Relaxed point defects in In2PbO5 (Cmcm)

Each is one defect in a periodic cell, named by the atoms that it adds and removes. Nearby atoms may have rearranged, and its site needn't be the most stable one. Unless it was free, the lattice is the bulk crystal's, which may come from another functional.

Pb in place of one O atom (In20O49Pb11, charge +3, atomic moments summing to 0.8 μB), loosely relaxed in r2SCAN:
80
Lattice="0 0 -10.7625 0 10.8699 0 10.2216 5.4349 0" pbc="T T T"
In 6.085 6.944 -10.09
In 10.191 6.99 -10.087
In 4.054 12.4 -10.082
In 8.136 12.406 -10.057
O 2.022 2.182 -9.981
In 2.001 6.883 -9.953
O 3.99 7.649 -9.972
O 8.151 7.635 -9.979
O 0.013 7.639 -9.921
O 6.098 13.069 -9.932
O 2.33 4.889 -9.576
O 6.334 4.944 -9.565
O 4.262 10.394 -9.607
O 8.407 10.402 -9.577
O 0.02 10.403 -9.457
O 10.218 8.072 -8.15
O 4.065 2.558 -8.083
Pb 2.065 3.448 -8.101
Pb 6.094 3.474 -8.094
O 6.082 8.021 -8.14
O 2.023 8.062 -8.052
Pb 4.08 8.928 -8.107
Pb 8.119 8.919 -8.142
O 8.175 13.496 -8.065
Pb 10.201 14.377 -7.996
O 1.81 4.89 -6.612
O 5.887 4.933 -6.619
O 3.979 10.372 -6.606
O 7.887 10.352 -6.642
In 10.195 7.032 -6.276
O 0.007 7.57 -6.262
O 8.155 7.609 -6.326
O 10.191 15.851 -6.297
O 2.034 2.149 -6.216
O 4.084 7.613 -6.248
O 6.114 13.063 -6.219
In 2.092 6.89 -6.13
In 6.135 6.94 -6.14
In 4.088 12.386 -6.092
In 8.125 12.352 -6.135
In 4.131 9.314 -4.781
In 8.115 9.369 -4.765
In 2.008 3.879 -4.72
In 6.139 3.963 -4.737
O 10.162 8.578 -4.701
In 10.181 14.509 -4.718
O 4.091 3.276 -4.596
O 6.114 8.662 -4.614
O 8.145 14.083 -4.583
O 2.047 8.694 -4.519
O 2.19 5.91 -4.216
O 6.442 5.969 -4.22
O 8.408 11.371 -4.232
O 3.994 11.378 -4.125
O 2.05 2.87 -2.716
Pb 2.07 7.318 -2.698
Pb 6.108 7.398 -2.725
Pb 10.036 7.546 -2.68
O 4.082 8.294 -2.722
O 8.061 8.464 -2.712
Pb 1.99 10.727 -2.652
Pb 8.167 12.797 -2.71
Pb 4.189 13.013 -2.729
O 10.21 13.679 -2.706
O 6.178 13.795 -2.72
O 3.734 11.367 -1.329
O 0.093 0.441 -1.201
O 5.907 5.948 -1.234
O 7.843 11.412 -1.2
O 1.836 5.996 -1.135
O 2.032 8.956 -1.077
O 4.114 3.236 -0.839
O 6.127 8.659 -0.818
O 10.192 8.725 -0.846
O 8.171 14.106 -0.833
In 2.05 3.922 -0.719
In 6.162 3.948 -0.683
In 4.154 9.32 -0.663
In 8.135 9.412 -0.689
In 10.151 14.723 -0.569

Pb in place of one O atom (In20O49Pb11, charge +5, atomic moments summing to 0.8 μB), loosely relaxed in r2SCAN:
80
Lattice="0 0 -10.7625 0 10.8699 0 10.2216 5.4349 0" pbc="T T T"
In 6.073 6.915 -10.072
In 10.186 7.01 -10.066
In 4.068 12.394 -10.063
In 8.138 12.398 -10.053
O 2.023 2.177 -10.003
O 8.14 7.627 -9.982
O 3.992 7.659 -9.971
In 2.008 6.889 -9.935
O 0.023 7.659 -9.944
O 6.106 13.07 -9.92
O 6.379 4.93 -9.551
O 0.009 10.42 -9.618
O 4.278 10.391 -9.61
O 8.39 10.397 -9.556
O 2.354 4.905 -9.521
O 4.056 2.547 -8.08
Pb 2.058 3.411 -8.102
Pb 6.097 3.473 -8.083
O 6.071 7.994 -8.109
O 2.024 8.109 -8.083
O 10.211 8.056 -8.149
Pb 8.106 8.914 -8.127
Pb 4.096 8.951 -8.095
O 8.193 13.493 -8.058
Pb 10.187 14.404 -8.069
O 1.722 4.837 -6.618
O 5.821 4.924 -6.608
O 7.891 10.336 -6.625
O 4.067 10.377 -6.569
O 10.169 15.819 -6.378
In 2.07 6.823 -6.273
In 10.19 6.995 -6.301
O 0.055 7.581 -6.274
O 8.161 7.608 -6.299
O 2.02 2.141 -6.207
O 4.023 7.631 -6.206
O 6.111 13.052 -6.209
In 6.118 6.924 -6.127
In 8.145 12.333 -6.142
In 4.073 12.394 -6.105
In 4.145 9.3 -4.763
In 8.106 9.333 -4.763
In 10.16 14.492 -4.753
In 2.022 3.908 -4.734
In 6.151 3.941 -4.743
O 4.075 3.262 -4.576
O 10.182 8.444 -4.613
O 6.117 8.634 -4.567
O 8.148 14.041 -4.598
O 2.126 6.001 -4.293
O 2.008 9.07 -4.259
O 6.457 5.943 -4.224
O 8.44 11.324 -4.235
O 3.826 11.377 -4.07
O 2.022 2.964 -2.692
Pb 2.06 7.315 -2.696
Pb 6.101 7.336 -2.713
O 4.071 8.253 -2.723
O 8.125 8.393 -2.689
Pb 2.068 10.723 -2.652
Pb 8.169 12.747 -2.72
Pb 4.212 13.037 -2.709
O 10.203 13.627 -2.712
O 6.193 13.776 -2.731
Pb 10.134 7.767 -2.603
O 0.126 0.479 -1.572
O 3.756 11.362 -1.333
O 5.869 5.916 -1.211
O 7.821 11.394 -1.191
O 1.862 6.016 -1.113
O 2.024 9.049 -1.139
O 6.126 8.622 -0.852
O 8.175 14.086 -0.854
O 4.127 3.227 -0.833
In 6.188 3.933 -0.668
In 2.106 3.966 -0.655
O 10.206 8.764 -0.74
In 4.171 9.303 -0.655
In 8.089 9.408 -0.651
In 10.138 14.705 -0.657

In in place of one O atom (In21O49Pb10, charge +1), relaxed in r2SCAN:
80
Lattice="0 0 -10.7625 0 10.8699 0 10.2216 5.4349 0" pbc="T T T"
In 10.146 6.876 -10.165
In 2.045 6.999 -10.211
O 1.887 2.06 -10.065
In 6.191 6.812 -10.083
O 4.057 7.542 -10.085
In 8.183 12.336 -10.126
In 3.921 12.325 -9.999
O 6.132 12.878 -9.952
O 8.222 7.649 -9.768
O 0.022 10.22 -9.682
O 6.015 4.759 -9.536
O 1.821 4.96 -9.49
O 0.045 7.206 -9.481
O 4.229 10.276 -9.527
O 8.767 10.355 -9.547
In 0.161 5.301 -8.2
O 4.109 2.573 -8.08
O 5.812 7.467 -8.078
Pb 4.074 8.777 -8.057
Pb 0.033 8.925 -8.058
Pb 7.398 9.295 -8.057
O 8.222 13.384 -8.066
Pb 6.221 14.09 -8.068
Pb 3.58 4.862 -8.038
O 2.083 8.009 -8.042
O 1.691 5.076 -6.729
O 8.881 10.489 -6.713
O 6.002 4.772 -6.6
O 4.084 10.295 -6.599
O 10.065 15.829 -6.599
O 8.234 7.722 -6.345
O 0.017 7.676 -6.195
O 6.129 12.884 -6.205
O 1.935 2.167 -6.119
In 6.195 6.831 -6.062
O 4.078 7.554 -6.061
In 3.945 12.353 -6.129
In 10.201 6.955 -5.983
In 8.2 12.382 -6.02
In 2.04 7.04 -5.938
In 1.995 3.871 -4.8
In 8.21 9.306 -4.753
In 6.081 3.822 -4.683
In 4.141 9.327 -4.671
In 10.176 14.782 -4.667
O 4.049 3.226 -4.598
O 6.181 8.63 -4.621
O 2.029 8.708 -4.459
O 10.196 8.697 -4.504
O 8.143 14.06 -4.53
O 2.134 5.864 -4.186
O 6.294 5.863 -4.178
O 8.041 11.291 -4.215
O 4.092 11.356 -4.196
O 0.01 0.474 -4.136
O 2.028 2.827 -2.693
Pb 2.074 7.335 -2.701
Pb 6.19 7.338 -2.688
Pb 10.218 7.429 -2.705
O 4.139 8.228 -2.665
O 8.16 8.267 -2.712
Pb 8.112 12.74 -2.702
Pb 4.009 12.788 -2.68
O 10.175 13.598 -2.732
O 6.093 13.653 -2.66
O 9.864 5.941 -1.28
O 6.2 5.839 -1.204
O 1.969 5.861 -1.231
O 3.954 11.322 -1.178
O 8.036 11.284 -1.21
O 1.96 8.673 -0.868
O 10.191 8.661 -0.885
In 10.182 14.835 -0.905
O 4.042 3.197 -0.762
O 6.195 8.605 -0.758
O 8.224 14.01 -0.784
In 6.097 3.796 -0.677
In 4.144 9.307 -0.69
In 8.209 9.276 -0.667
In 1.992 3.823 -0.606

In in place of one O atom (In21O49Pb10, charge +3), loosely relaxed in r2SCAN:
80
Lattice="0 0 -10.7625 0 10.8699 0 10.2216 5.4349 0" pbc="T T T"
In 0.005 1.499 -10.158
In 6.111 6.93 -10.075
In 4.074 12.39 -10.085
In 8.157 12.367 -10.061
O 2.035 2.141 -9.998
In 2.02 6.882 -9.992
O 8.171 7.569 -9.978
O 0.018 7.619 -9.922
O 4.021 7.61 -9.923
O 6.12 13.037 -9.946
O 1.989 4.865 -9.598
O 6.256 4.921 -9.562
O 8.189 10.34 -9.608
O 4.164 10.38 -9.558
O 10.154 15.815 -9.527
O 10.215 8.022 -8.182
O 4.065 2.559 -8.108
Pb 2.042 3.395 -8.138
Pb 6.089 3.463 -8.091
O 6.064 8.022 -8.094
O 2.01 8.099 -8.089
Pb 8.14 8.886 -8.142
O 8.187 13.479 -8.051
Pb 4.082 8.951 -8.047
Pb 10.174 14.416 -8.004
O 2.088 4.852 -6.651
O 8.23 10.372 -6.669
O 5.926 4.951 -6.631
O 4.137 10.417 -6.531
O 2.019 2.146 -6.253
In 2.046 6.842 -6.284
In 10.183 7.064 -6.263
O 8.135 7.603 -6.316
O 10.191 15.872 -6.329
O 0.052 7.639 -6.195
O 3.979 7.692 -6.163
O 6.093 13.064 -6.232
In 6.093 6.964 -6.115
In 4.041 12.429 -6.085
In 8.116 12.369 -6.125
In 6.134 3.964 -4.752
O 10.187 8.713 -4.787
In 8.134 9.385 -4.777
In 2.004 3.942 -4.728
In 4.121 9.381 -4.701
In 10.169 14.597 -4.676
O 4.085 3.279 -4.626
O 6.108 8.693 -4.649
O 8.148 14.117 -4.581
O 2.016 6.064 -4.305
O 6.348 5.97 -4.221
O 7.988 11.396 -4.232
O 1.977 9.23 -4.069
O 3.613 11.409 -3.996
Pb 10.057 7.343 -2.894
O 8.091 8.413 -2.761
Pb 4.122 2.198 -2.711
O 2.048 2.954 -2.749
Pb 2.072 7.346 -2.685
Pb 6.138 7.413 -2.729
O 4.116 8.284 -2.732
Pb 8.14 12.799 -2.702
O 10.182 13.606 -2.691
O 6.139 13.783 -2.72
In 2.173 10.648 -2.439
O 0.46 0.268 -1.331
O 3.824 11.341 -1.295
O 1.985 5.97 -1.163
O 5.996 5.954 -1.232
O 8.152 11.375 -1.205
O 2.094 8.887 -1.047
O 10.18 8.525 -0.935
O 4.085 3.251 -0.806
O 6.161 8.66 -0.812
O 8.149 14.108 -0.84
In 1.969 3.89 -0.749
In 6.145 3.944 -0.685
In 8.196 9.341 -0.736
In 4.2 9.276 -0.596
In 10.16 14.662 -0.607

In in place of one O atom (In21O49Pb10, charge +5), loosely relaxed in r2SCAN:
80
Lattice="0 0 -10.7625 0 10.8699 0 10.2216 5.4349 0" pbc="T T T"
In 4.078 12.393 -10.063
In 8.18 12.397 -10.051
O 2.029 2.157 -9.951
In 6.087 6.931 -10.042
O 0.038 7.692 -9.955
O 6.126 13.045 -9.959
In 2.012 6.896 -9.944
In 10.177 7.045 -9.904
O 4.003 7.635 -9.944
O 8.127 7.632 -9.907
O 10.179 15.869 -9.744
O 4.12 10.386 -9.586
O 1.89 4.89 -9.543
O 6.187 4.921 -9.536
O 7.983 10.389 -9.531
O 4.076 2.548 -8.085
Pb 2.086 3.423 -8.086
Pb 6.108 3.448 -8.072
O 6.047 8.006 -8.064
O 2.005 8.142 -8.083
O 10.203 8.136 -8.08
Pb 8.069 8.943 -8.059
Pb 4.078 8.95 -8.068
O 8.211 13.503 -8.075
Pb 10.182 14.438 -8.091
O 2.161 4.871 -6.611
O 5.991 4.911 -6.594
O 4.214 10.4 -6.562
O 8.394 10.363 -6.574
O 10.183 15.856 -6.421
In 10.176 7.036 -6.262
O 8.126 7.609 -6.263
O 2.021 2.153 -6.204
In 2.01 6.874 -6.241
O 0.035 7.655 -6.225
O 3.984 7.65 -6.186
O 6.119 13.034 -6.23
In 6.079 6.92 -6.096
In 4.068 12.402 -6.088
In 8.157 12.373 -6.101
In 4.152 9.32 -4.761
In 2.059 3.92 -4.722
In 6.16 3.931 -4.719
In 8.123 9.352 -4.726
In 10.156 14.623 -4.686
O 4.1 3.236 -4.562
O 10.197 8.508 -4.623
O 6.127 8.655 -4.57
O 8.159 14.089 -4.564
O 1.946 6 -4.288
O 6.257 5.947 -4.192
O 2.01 9.086 -4.239
O 7.966 11.36 -4.204
O 3.701 11.376 -4.062
O 2.006 2.948 -2.691
Pb 2.059 7.317 -2.706
Pb 6.095 7.381 -2.696
Pb 10.145 7.647 -2.673
O 4.068 8.282 -2.716
O 8.151 8.368 -2.689
In 2.24 10.588 -2.689
Pb 8.154 12.758 -2.687
Pb 4.171 13.017 -2.685
O 10.202 13.543 -2.713
O 6.164 13.75 -2.683
O 0.197 0.139 -2.561
O 3.722 11.368 -1.326
O 6.078 5.957 -1.184
O 2.021 9.054 -1.155
O 8.352 11.361 -1.161
O 2.069 6.01 -1.119
O 6.116 8.677 -0.855
O 8.162 14.108 -0.863
O 4.088 3.247 -0.804
In 10.153 14.681 -0.753
In 2.046 3.936 -0.666
In 6.16 3.94 -0.663
O 10.192 8.545 -0.742
In 4.14 9.3 -0.62
In 8.106 9.368 -0.634

In in place of one O atom (In21O49Pb10, charge +2, atomic moments summing to 0.8 μB), relaxed in r2SCAN:
80
Lattice="0 0 -10.7625 0 10.8699 0 10.2216 5.4349 0" pbc="T T T"
In 0.034 1.374 -10.206
In 2.033 7.002 -10.185
O 1.926 2.103 -10.051
In 6.115 6.842 -10.091
In 8.116 12.333 -10.121
O 4.061 7.559 -9.968
In 3.945 12.361 -10.022
O 6.108 12.952 -9.972
O 8.27 7.46 -9.828
O 0.069 10.178 -9.695
O 4.262 10.321 -9.555
O 5.947 4.825 -9.519
O 1.744 4.966 -9.481
O 8.6 10.293 -9.506
O 10.203 12.593 -9.498
In 0.086 5.378 -8.184
O 4.117 2.565 -8.081
O 6.039 7.878 -8.072
O 2.043 8.031 -8.063
Pb 7.977 8.739 -8.07
Pb 4.039 8.883 -8.066
O 8.18 13.387 -8.067
Pb 6.198 14.151 -8.068
Pb 10.218 14.339 -8.061
Pb 3.464 4.785 -8.015
O 1.574 5.085 -6.707
O 8.679 10.404 -6.747
O 5.956 4.832 -6.608
O 4.011 10.34 -6.578
O 10.061 15.788 -6.58
O 8.283 7.548 -6.246
O 4.084 7.569 -6.197
O 6.111 12.951 -6.187
O 10.197 13.026 -6.236
O 1.977 2.225 -6.134
In 3.97 12.391 -6.104
In 6.129 6.855 -6.048
In 2.039 7.043 -5.97
In 8.139 12.375 -6.02
In 0.101 1.449 -5.937
In 1.984 3.893 -4.772
In 6.078 3.849 -4.677
O 6.166 8.631 -4.658
In 8.19 9.302 -4.701
In 4.128 9.361 -4.676
In 10.174 14.745 -4.663
O 4.045 3.255 -4.581
O 2.039 8.682 -4.499
O 10.181 8.672 -4.518
O 8.142 14.068 -4.533
O 2.238 5.882 -4.208
O 6.295 5.879 -4.177
O 8.098 11.298 -4.21
O 4.146 11.38 -4.185
O 0.156 0.429 -4.103
Pb 0.002 1.98 -2.706
O 2.009 2.856 -2.692
Pb 2.089 7.33 -2.704
Pb 6.166 7.335 -2.687
O 4.144 8.261 -2.672
O 8.144 8.258 -2.715
Pb 4.007 12.819 -2.679
Pb 8.102 12.759 -2.698
O 10.194 13.58 -2.736
O 6.095 13.672 -2.66
O 9.884 5.91 -1.301
O 2.002 5.873 -1.215
O 6.156 5.857 -1.202
O 3.915 11.344 -1.19
O 8.048 11.292 -1.202
O 10.172 8.641 -0.863
O 1.985 8.656 -0.851
In 10.188 14.802 -0.918
O 4.034 3.23 -0.779
O 8.217 14.018 -0.784
In 6.089 3.827 -0.681
O 6.188 8.601 -0.732
In 4.137 9.338 -0.694
In 8.193 9.284 -0.719
In 1.98 3.843 -0.612

In in place of one O atom (In21O49Pb10, charge +4, atomic moments summing to 0.8 μB), relaxed in r2SCAN:
80
Lattice="0 0 -10.7625 0 10.8699 0 10.2216 5.4349 0" pbc="T T T"
In 4.076 12.394 -10.065
In 8.193 12.404 -10.054
In 2.003 6.901 -9.956
In 6.091 6.932 -10.041
O 0.038 7.705 -9.974
O 6.128 13.047 -9.97
O 2.029 2.165 -9.946
In 10.175 7.056 -9.91
O 4.005 7.624 -9.932
O 8.13 7.645 -9.906
O 10.189 15.885 -9.775
O 4.069 10.385 -9.582
O 1.797 4.898 -9.549
O 6.271 4.925 -9.539
O 7.919 10.401 -9.534
O 4.08 2.563 -8.092
Pb 2.083 3.446 -8.09
Pb 6.117 3.455 -8.077
O 6.049 8.013 -8.062
O 2.003 8.126 -8.077
O 10.201 8.133 -8.079
Pb 4.071 8.945 -8.062
Pb 8.071 8.965 -8.058
O 8.208 13.498 -8.073
Pb 10.183 14.464 -8.082
O 2.226 4.888 -6.616
O 5.952 4.919 -6.597
O 4.259 10.409 -6.568
O 8.456 10.379 -6.572
O 10.178 15.884 -6.378
O 8.125 7.629 -6.265
O 2.025 2.162 -6.215
In 1.996 6.885 -6.22
In 10.174 7.057 -6.246
O 0.033 7.686 -6.19
O 3.982 7.655 -6.174
O 6.126 13.048 -6.23
In 6.087 6.922 -6.095
In 4.072 12.41 -6.091
In 8.165 12.384 -6.092
In 4.165 9.326 -4.768
In 2.053 3.916 -4.73
In 6.156 3.934 -4.72
In 8.13 9.361 -4.722
O 4.099 3.242 -4.571
O 10.198 8.54 -4.625
O 6.131 8.647 -4.589
In 10.155 14.667 -4.63
O 8.16 14.09 -4.545
O 1.903 5.979 -4.281
O 6.325 5.942 -4.188
O 2.025 9.055 -4.247
O 7.865 11.358 -4.204
O 3.691 11.373 -4.063
O 2.018 2.931 -2.694
Pb 2.066 7.301 -2.707
Pb 6.105 7.378 -2.697
Pb 10.131 7.574 -2.685
O 4.085 8.287 -2.716
O 8.131 8.367 -2.687
In 2.263 10.555 -2.687
Pb 8.143 12.745 -2.69
Pb 4.154 13.029 -2.683
O 10.204 13.498 -2.711
O 6.149 13.749 -2.682
O 0.189 10.879 -2.614
O 3.729 11.355 -1.334
O 6.013 5.953 -1.186
O 8.395 11.353 -1.164
O 2.143 5.993 -1.121
O 2.032 9.024 -1.143
O 8.157 14.107 -0.877
O 4.08 3.25 -0.784
O 10.186 8.546 -0.757
O 6.117 8.673 -0.829
In 10.152 14.696 -0.783
In 2.025 3.928 -0.669
In 6.154 3.94 -0.667
In 4.143 9.287 -0.607
In 8.11 9.368 -0.639

Pb in place of one In atom (In47O120Pb25, charge +1), relaxed in r2SCAN:
192
Lattice="0 10.8699 10.7625 0 10.8699 -10.7625 -12.2659 0 10.7625" pbc="T T T"
O 0.001 10.335 -9.567
O 0 13.46 -8.094
Pb -0.001 8.847 -8.045
O -4.082 10.354 -6.591
O -0.001 10.352 -6.606
O -0.001 7.594 -6.194
O -2.038 13.046 -6.23
In 0 12.38 -6.066
In -4.091 9.36 -4.687
In 0 9.357 -4.685
In -2.043 14.797 -4.678
O -2.045 8.702 -4.555
O -0.001 14.129 -4.559
O -4.083 11.389 -4.179
O -0.001 11.384 -4.18
Pb -2.045 7.429 -2.692
O -4.087 8.294 -2.691
O -0.001 8.295 -2.692
Pb -4.084 12.854 -2.692
Pb -0.001 12.854 -2.689
O -2.041 13.727 -2.694
O -2.037 5.958 -1.204
O -8.184 11.383 -1.21
O -4.087 11.386 -1.208
O 0.001 11.385 -1.209
O -2.036 16.827 -1.204
O 0 3.259 -0.814
O -6.131 8.698 -0.831
O -2.044 8.698 -0.831
O -4.083 14.135 -0.834
O 0 14.134 -0.835
In -2.068 3.94 -0.719
In -8.174 9.352 -0.696
In -4.088 9.357 -0.694
In -0.001 9.357 -0.693
In -6.123 14.795 -0.696
In -2.041 14.794 -0.696
In 0 20.187 -0.716
Pb 0 1.505 0.685
In -6.128 6.946 0.694
In -2.043 6.95 0.697
In -8.141 12.367 0.688
In -4.077 12.379 0.693
In 0 12.381 0.692
In -2.052 17.815 0.699
O -2.05 2.15 0.817
O -8.175 7.605 0.834
O -4.084 7.601 0.833
O -0.001 7.6 0.833
O -10.216 13.022 0.816
O -6.119 13.042 0.831
O -2.04 13.042 0.83
O -4.091 18.475 0.835
O -0.001 18.49 0.844
O -6.128 4.916 1.205
O -2.035 4.9 1.195
O -8.191 10.349 1.204
O -4.09 10.35 1.206
O -0.002 10.351 1.207
O -6.141 15.786 1.205
O -2.042 15.789 1.206
O -4.087 2.574 2.672
Pb -6.146 3.453 2.69
Pb -2.074 3.47 2.705
O -10.224 8.012 2.696
O -6.131 8.011 2.691
O -2.043 8.01 2.691
Pb -8.172 8.882 2.693
Pb -4.087 8.883 2.691
Pb -0.001 8.883 2.691
O -8.18 13.444 2.671
O -4.083 13.447 2.691
O 0 13.448 2.69
Pb -10.192 14.341 2.706
Pb -6.12 14.322 2.69
Pb -2.042 14.319 2.689
O -6.136 18.881 2.691
O -2.043 18.881 2.696
Pb -4.095 19.751 2.693
O -10.215 4.922 4.172
O -6.128 4.918 4.175
O -2.041 4.929 4.183
O -8.184 10.354 4.171
O -4.089 10.351 4.176
O -0.001 10.352 4.179
O -10.225 15.799 4.184
O -6.139 15.788 4.174
O -2.05 15.791 4.172
O -6.132 2.172 4.544
O -10.228 13.046 4.533
O -6.134 13.042 4.544
O -8.174 7.607 4.551
O -4.088 7.608 4.554
O -0.001 7.61 4.554
O -2.043 13.043 4.554
O -8.179 18.478 4.553
O -4.094 18.476 4.551
In -4.091 1.51 4.684
In -10.212 6.946 4.697
In -6.13 6.947 4.689
In -2.045 6.96 4.692
In -8.175 12.381 4.684
In -4.087 12.379 4.683
In -0.001 12.38 4.675
In -6.138 17.816 4.689
In -2.055 17.815 4.696
In -10.213 3.928 6.066
In -6.128 3.924 6.075
In -8.177 9.361 6.075
In -4.093 9.358 6.077
In 0 9.355 6.074
In -10.224 14.797 6.086
In -6.138 14.794 6.075
In -2.054 14.797 6.067
In -8.175 20.229 6.076
O -8.175 3.263 6.217
O -4.083 3.261 6.203
O -10.222 8.703 6.208
O -6.135 8.7 6.214
O -2.046 8.704 6.217
O -8.183 14.132 6.204
O -4.091 14.132 6.217
O 0 14.148 6.199
O -6.133 19.569 6.213
O -10.218 5.952 6.597
O -6.133 5.951 6.588
O -2.044 5.955 6.588
O -8.184 11.39 6.583
O -4.085 11.388 6.586
O -0.001 11.389 6.59
O -10.224 16.825 6.589
O -6.135 16.821 6.588
O -2.052 16.82 6.596
Pb 0 12.88 8.035
Pb -8.169 1.982 8.068
O -10.231 2.862 8.078
O -6.13 2.858 8.072
Pb -10.222 7.43 8.071
Pb -6.138 7.419 8.071
Pb -2.052 7.42 8.071
O -8.18 8.294 8.071
O -4.091 8.291 8.075
O -0.001 8.286 8.068
Pb -8.183 12.854 8.07
Pb -4.098 12.851 8.069
O -10.226 13.728 8.069
O -6.136 13.727 8.072
O -2.036 13.73 8.077
Pb -10.215 18.29 8.071
Pb -6.129 18.289 8.071
O -8.176 19.162 8.074
O -10.227 5.959 9.56
O -6.137 5.952 9.556
O -8.177 11.386 9.554
O -4.08 11.383 9.554
O -10.227 16.827 9.56
O -6.126 16.822 9.556
O -8.174 3.254 9.938
O -10.223 8.699 9.932
O -6.135 8.698 9.932
O -2.042 8.703 9.936
O -8.183 14.135 9.928
O -4.093 14.124 9.94
O -10.224 19.573 9.936
In -10.198 3.94 10.045
In -8.178 9.357 10.068
In -4.092 9.352 10.068
In -10.225 14.795 10.068
In -6.143 14.795 10.066
In -6.138 6.946 11.457
In -10.224 6.951 11.461
In -8.189 12.379 11.455
In -4.127 12.367 11.452
In -10.215 17.816 11.462
O -8.182 7.601 11.595
O -10.226 13.043 11.593
O -6.148 13.042 11.594
O -10.232 4.901 11.959
O -4.08 10.348 11.968
O -8.179 10.351 11.968
O -10.228 15.789 11.969
O -10.224 8.01 13.455
Pb -8.179 8.883 13.453
O -8.183 13.447 13.453
Pb -10.225 14.32 13.452
O -8.177 10.352 14.937
O -10.224 13.043 15.317
In -8.179 12.38 15.445
In -10.222 6.959 15.456
O -10.222 8.704 16.979
O -8.183 11.388 17.348
O -12.263 11.374 20.292
